Relaxed surfaces of CsAuZn2 (R3m)

Miller indices refer to the conventional cell with roughly a = 4.5 Å, c = 20.1 Å. A slab's termination, or an adsorbate's site, needn't be the most stable one. Unless it was free, the lattice is the bulk crystal's, which may come from another functional.

A (0001) slab (4 Au, 4 Cs and 8 Zn atoms), relaxed in r2SCAN with the first 2 atoms held:
16
Lattice="4.5139 0 0 0 7.8183 0 0 0 29.6877" pbc="T T F"
Cs 0 2.606 14.844
Cs 2.257 6.515 14.844
Cs 0 7.705 8.512
Zn 0 2.641 11.387
Zn 2.257 6.531 11.429
Au 2.257 3.934 11.648
Zn 2.257 1.341 11.664
Zn 0 5.23 11.689
Au 0 0.031 11.823
Zn 2.257 1.341 17.865
Zn 0 0.022 18.152
Au 2.257 6.543 18.321
Au 0 2.625 18.382
Zn 2.257 3.934 18.415
Zn 0 5.242 18.463
Cs 2.257 1.089 21.15

A (0001) slab (2 Au, 2 Cs and 4 Zn atoms), relaxed in r2SCAN with the first 4 atoms held:
8
Lattice="4.5139 0 0 -2.2569 3.9091 0 0 0 26.4943" pbc="T T F"
Cs 0 0 11.65
Zn 0 2.606 14.844
Zn 2.257 1.303 15.114
Au 0 0 15.185
Zn 0 0 8.226
Zn 0 2.606 8.513
Au 2.257 1.303 8.57
Cs 0 2.606 18.179

A (1 0 -1 10) slab (7 Au, 7 Cs and 14 Zn atoms), relaxed in r2SCAN with the first 12 atoms held:
28
Lattice="4.5139 0 0 0 14.631 0 0 0 27.9284" pbc="T T F"
Zn 0 14.432 11.746
Zn 2.257 1.084 12.098
Cs 0 8.338 12.219
Au 0 2.277 12.627
Zn 2.257 3.283 13.523
Zn 0 4.566 13.876
Cs 2.257 11.819 13.997
Au 2.257 5.759 14.405
Zn 0 6.764 15.301
Zn 2.257 8.047 15.653
Cs 0 0.67 15.775
Au 0 9.24 16.183
Cs 0 13.563 7.772
Zn 0 7.487 8.619
Zn 2.257 8.614 8.903
Au 0 10.011 9.193
Zn 2.257 11.073 9.754
Cs 2.257 4.517 10.172
Zn 0 12.086 10.75
Au 2.257 13.418 10.86
Zn 2.257 10.213 17.094
Zn 0 11.624 17.182
Cs 2.257 4.417 17.785
Au 2.257 12.578 18.199
Zn 2.257 0.448 18.934
Zn 0 13.594 18.909
Au 0 1.599 19.066
Cs 0 10.069 20.152

A (01-18) slab (7 Au, 7 Cs and 14 Zn atoms), relaxed in r2SCAN with the first 10 atoms held:
28
Lattice="4.5139 0 0 0 12.3669 0 0 0 30.9878" pbc="T T F"
Au 2.257 10.118 13.157
Zn 0 8.836 13.571
Cs 2.257 1.626 14.385
Zn 2.257 7.883 14.5
Au 0 6.823 15.261
Zn 2.257 5.541 15.674
Cs 0 10.698 16.488
Zn 0 4.588 16.603
Au 2.257 3.528 17.364
Zn 0 2.246 17.778
Zn 0 5.562 8.809
Au 2.257 4.488 9.289
Zn 0 3.015 9.482
Cs 2.257 8.714 9.749
Zn 2.257 2.123 10.402
Au 0 0.993 11.075
Zn 2.257 12.149 11.502
Cs 0 5.074 12.274
Zn 0 11.151 12.426
Cs 2.257 7.335 18.484
Zn 2.257 1.374 18.84
Au 0 0.325 19.551
Zn 2.257 11.322 19.8
Zn 0 10.327 20.554
Cs 0 4.035 20.769
Au 2.257 9.102 21.305
Zn 0 8.063 21.801
Cs 2.257 11.936 23.2
